Relaxed surfaces of BiO2Ag (Aem2)

Miller indices refer to the conventional cell with roughly a = 8.4 Å, b = 5.7 Å, c = 5.6 Å. A slab's termination, or an adsorbate's site, needn't be the most stable one. Unless it was free, the lattice is the bulk crystal's, which may come from another functional.

A (111) slab (6 Ag, 6 Bi and 12 O atoms), relaxed in r2SCAN+rVV10 with the first 8 atoms held:
24
Lattice="4.0162 0 0 -0.0675 9.0162 0 0 0 24.1407" pbc="T T F"
O 0.743 6.902 10.825
Ag 3.282 2.176 11.263
Bi 3.013 7.884 11.601
Bi 1.039 4.797 12.309
O 2.785 6.008 12.623
O 2.354 3.104 12.911
Ag 1.308 1.282 13.061
O 0.313 8.425 13.315
O 0.823 8.52 7.412
Ag 3.501 4.008 7.615
O 1.519 4.34 7.858
Bi 3.143 0.499 7.973
Bi 0.851 6.674 8.652
O 2.79 7.639 8.956
Ag 1.305 2.781 9.324
O 0.151 0.991 9.786
O 0.698 4.855 14.409
Ag 3.352 0.618 14.77
Bi 3.152 6.415 15.334
O 2.208 1.767 16.09
Bi 1.088 3.604 16.229
O 2.854 4.679 16.508
O 0.843 6.911 16.471
Ag 1.298 8.91 16.528

A (111) slab (12 Ag, 12 Bi and 24 O atoms), relaxed in r2SCAN+rVV10 with the first 18 atoms held:
48
Lattice="8.0323 0 0 -0.0675 9.0162 0 0 0 25.246" pbc="T T F"
Bi 3.013 7.884 10.825
Bi 7.029 7.884 10.825
Bi 1.039 4.797 11.533
Bi 5.055 4.797 11.533
O 2.785 6.008 11.847
O 6.801 6.008 11.847
O 2.354 3.104 12.135
O 6.37 3.104 12.135
Ag 1.308 1.282 12.285
Ag 5.324 1.282 12.285
O 0.313 8.425 12.539
O 4.329 8.425 12.539
O 0.81 5.114 13.645
O 4.826 5.114 13.645
Ag 3.35 0.388 14.083
Ag 7.366 0.388 14.083
Bi 3.081 6.095 14.421
Bi 7.097 6.095 14.421
Bi 6.184 1.226 7.427
O 5.954 8.289 7.919
Bi 0.996 6.44 8.092
Bi 4.771 6.585 8.055
O 2.894 7.592 8.48
O 7.917 1.27 8.588
Ag 1.057 2.996 8.565
O 6.898 5.771 8.63
Ag 6.11 3.916 8.806
O 2.027 4.779 8.793
O 5.018 2.101 8.921
O 0.811 7.081 10.105
O 4.815 6.848 10.159
Ag 3.399 2.378 10.345
Ag 7.321 2.089 10.525
Bi 5.236 2.925 15.265
O 6.95 4.159 15.326
Bi 1.032 2.947 15.444
O 2.857 4.251 15.497
O 6.679 1.417 15.824
O 2.445 1.088 15.883
Ag 1.095 8.393 16.094
O 7.9 6.713 16.41
O 4.071 6.433 16.467
Ag 6.444 8.411 16.617
Ag 3.718 8.518 16.688
O 4.937 3.577 17.284
O 1.166 3.661 17.388
Bi 3.197 4.73 17.6
Ag 7.088 4.678 17.642

A (102) slab (8 Ag, 8 Bi and 16 O atoms), relaxed in r2SCAN+rVV10 with the first 16 atoms held:
32
Lattice="5.6318 0 0 2.8159 8.5655 0 0 0 23.9686" pbc="T T F"
Bi 4.224 5.504 9.929
O 1.408 0.763 10.205
Ag 2.816 2.265 10.649
Ag 5.632 2.265 10.649
Bi 7.04 7.812 10.747
O 4.224 3.712 11.251
O 2.816 6.302 11.341
O 5.632 6.302 11.341
Bi 7.04 4.547 12.628
O 7.04 8.371 12.903
Ag 2.816 1.308 13.348
Ag 5.632 1.308 13.348
Bi 4.224 6.855 13.446
O 1.408 2.754 13.949
O 2.816 5.345 14.04
O 5.632 5.345 14.04
Bi 6.832 6.537 7.172
O 3.267 1.571 7.765
Ag 4.912 2.954 7.961
Ag 2.158 3.333 7.978
Bi 1.414 0.388 8.137
O 6.289 4.725 8.052
O 2.729 7.059 8.405
O 5.499 7.337 8.547
O 4.283 7.526 15.483
Bi 4.524 3.444 15.628
Ag 2.884 0.347 16.085
Ag 5.711 0.338 16.116
Bi 7.387 5.592 16.153
O 6.338 3.882 16.53
O 4.301 1.637 16.795
O 3.463 4.731 16.856
